Ba4H4At3Cl (I4mm)

Ba4H4At3Cl was modelled from BaHAt (P4/nmm; itself a constructed crystal) by replacing 25% of the At by Cl in an ordered pattern.

How was it computed?
We optimised the atoms and lattice with plane-wave r2SCAN in our DFT code, keeping the symmetry. We then ran the hybrid HSE06 (VASP) on the result. For comparison we relaxed it with PBEsol (our DFT code).

Computing times, on virtual CPUs of a shared AMD EPYC server
Method | k-points | One run
r2SCAN (our DFT code) | 4×4×4 | 76 s on 1 CPU
PBEsol (our DFT code) | 4×4×4 | 73 s on 1 CPU
SCAN+rVV10 (VASP) | 4×4×4 | not given
HSE06 (VASP) | 2×2×2 | not given
One run is the wall time to compute the 12-atom cell from scratch, at fixed geometry with those k-points, plus any analysis of its bands, orbitals and charges, which differs between methods.

Spin-orbit coupling splits the 6p bands of At by 2 eV or more, so the gaps, masses and densities of states of a method without it are rough.

Where are the atoms?
The crystal is tetragonal (I4mm). Its primitive cell in POSCAR format:
Ba4H4At3Cl
1.0
-4.6757 4.6757 0
-4.6757 -4.6757 0
4.6757 0 8.2326
H Ba Cl At
4 4 1 3
Direct
0.9912 0.9912 0.9946
0.5034 0.5034 0.9946
0.9912 0.5034 0.9946
0.5034 0.9912 0.9946
0.8286 0.8286 0.1572
0.3214 0.3214 0.1428
0.661 0.161 0.822
0.161 0.661 0.822
0.1174 0.1174 0.7348
0.5752 0.5752 0.6504
0.4231 0.9231 0.3463
0.9231 0.4231 0.3463

What does the calculation predict?
Method | Band gap (eV) | Formation energy (eV/atom) | Volume per atom (Å³) | Mean static permittivity
r2SCAN | 3.41 | −1.532 | 30.00 | 9.8
HSE06 | 3.91 | n/a | n/a | n/a
PBEsol | 2.69 | −1.329 | 28.05 | 10.3

In r2SCAN the gap is direct in this ordered cell; the valence edge is mainly At p and H s; the conduction edge is mainly Ba d.

What is known of its stability?
At 0 K, r2SCAN finds no imaginary vibration at the zone centre. Its r2SCAN energy of mixing from BaHAt and BaHCl in the P4/nmm structure is +24 meV/atom.